Relaxed structures from a DFT study of Si on Ge's site next to a vacancy of O in GeO2 (P42/mnm)

They can include metastable forms, forms that only their symmetry keeps from distorting, and reference structures, such as a clean host or a free molecule. Many lattices were held, and may come from another functional. Learned potentials proposed many of the starting structures, and made any amorphous part.

A supercell with the defect (47 Ge, 95 O and 1 Si atoms), relaxed in r2SCAN:
143
Lattice="0 8.8233 8.6103 8.8233 0 -8.6103 0 8.8233 -8.6103" pbc="T T T"
O 7.485 7.486 -14.386
Ge 8.811 8.811 -14.396
O 7.97 9.68 -12.945
O 7.473 7.473 -11.501
Ge 4.415 8.825 -11.485
Ge 8.818 8.818 -11.498
O 5.768 10.159 -11.495
O 7.474 11.88 -11.484
Ge 8.818 13.232 -11.474
O 7.967 5.268 -10.05
Ge 6.618 6.619 -10.057
O 5.268 7.967 -10.05
O 7.963 9.675 -10.054
Ge 6.613 11.024 -10.051
O 5.242 12.338 -10.06
O 3.557 9.689 -10.045
O 7.987 14.077 -10.025
O 7.479 3.074 -8.611
Ge 4.415 4.415 -8.611
O 5.764 5.764 -8.611
O 3.074 7.479 -8.61
O 7.473 7.473 -8.611
Ge 4.422 8.828 -8.611
Ge 8.821 8.821 -8.611
O 5.763 10.162 -8.611
O 7.47 11.872 -8.61
O 7.993 0.803 -7.31
O 0.804 7.993 -7.31
Ge 6.652 15.475 -7.306
Ge 6.616 2.206 -7.192
O 5.274 3.561 -7.173
O 3.561 5.274 -7.173
O 7.967 5.268 -7.171
Ge 2.206 6.616 -7.192
Ge 6.618 6.619 -7.164
O 5.268 7.967 -7.17
O 3.557 9.689 -7.176
O 7.963 9.675 -7.167
Ge 6.613 11.024 -7.17
O 5.242 12.339 -7.161
O 7.987 14.077 -7.196
Ge 2.234 11.057 -7.149
O 5.781 1.337 -5.759
O 7.495 3.039 -5.76
O 1.337 5.781 -5.759
O 3.039 7.495 -5.76
O 1.341 10.165 -5.763
O 5.78 14.604 -5.792
O 3.064 3.064 -5.74
Ge 4.416 4.416 -5.739
O 5.765 5.765 -5.727
O 7.473 7.473 -5.72
Ge 4.415 8.825 -5.736
Ge 8.818 8.818 -5.722
O 5.768 10.159 -5.726
O 3.066 11.889 -5.717
O 7.474 11.88 -5.737
Ge 8.818 13.232 -5.747
Ge 4.439 13.262 -5.742
Ge 6.623 2.201 -4.315
O 5.281 3.561 -4.309
O 3.561 5.281 -4.309
O 7.961 5.262 -4.296
Ge 2.201 6.624 -4.315
Ge 6.616 6.616 -4.266
O 0.856 7.97 -4.335
O 5.262 7.961 -4.295
O 3.555 9.68 -4.301
O 7.97 9.679 -4.276
Ge 2.201 11.025 -4.3
Ge 6.624 11.024 -4.296
O 0.857 12.379 -4.301
O 5.281 12.384 -4.301
O 3.561 14.104 -4.302
O 7.961 14.085 -4.315
Ge 6.616 15.44 -4.345
O 5.262 16.784 -4.315
O 3.066 3.066 -2.893
Ge 0.002 4.415 -2.875
Ge 4.438 4.438 -2.868
O 1.336 5.768 -2.884
O 3.056 7.474 -2.874
Ge 4.409 8.818 -2.863
O 1.344 10.168 -2.877
O 5.781 10.16 -2.852
O 3.064 11.887 -2.871
O 7.495 11.862 -2.851
Ge 4.416 13.239 -2.872
O 1.337 14.604 -2.852
O 5.765 14.588 -2.884
O 3.039 16.318 -2.851
O 5.78 5.78 -2.819
O 7.485 7.485 -2.835
Ge 8.811 8.811 -2.825
Ge 2.234 2.234 -1.462
O 0.865 3.557 -1.435
O 3.515 5.242 -1.45
Ge 2.2 6.613 -1.441
O 0.852 7.963 -1.444
O 5.254 7.987 -1.414
O 3.54 9.687 -1.439
Ge 2.205 11.029 -1.436
Ge 6.616 11.029 -1.419
O 0.863 12.363 -1.438
O 5.274 12.384 -1.437
O 3.561 14.098 -1.437
Ge 2.206 15.439 -1.419
Ge 6.651 6.651 -1.306
O 7.993 9.627 -1.3
O 0.804 16.817 -1.3
Si 0.188 0.188 0
O 1.371 1.371 0
O 3.055 3.056 0
Ge 0.004 4.422 0
Ge 4.381 4.381 0
O 5.671 5.671 0
O 1.339 5.763 0
O 3.048 7.47 0
Ge 4.382 8.831 0
O 1.346 10.169 0
O 5.736 10.196 0
O 3.065 11.888 0
Ge 0.008 13.205 0
O 1.372 14.559 0
O 0.865 3.557 1.434
O 3.515 5.242 1.449
Ge 2.2 6.613 1.441
O 0.852 7.963 1.443
O 5.254 7.987 1.414
O 3.54 9.687 1.438
Ge 2.205 11.029 1.436
O 0.863 12.363 1.438
Ge 0.002 4.415 2.874
O 1.336 5.768 2.884
O 3.056 7.474 2.874
Ge 4.409 8.818 2.863
O 1.344 10.168 2.877
Ge 2.201 6.624 4.315
O 0.856 7.97 4.335
O 3.555 9.68 4.301
Ge 2.201 11.025 4.3
O 0.857 12.379 4.301
O 1.341 10.165 5.763
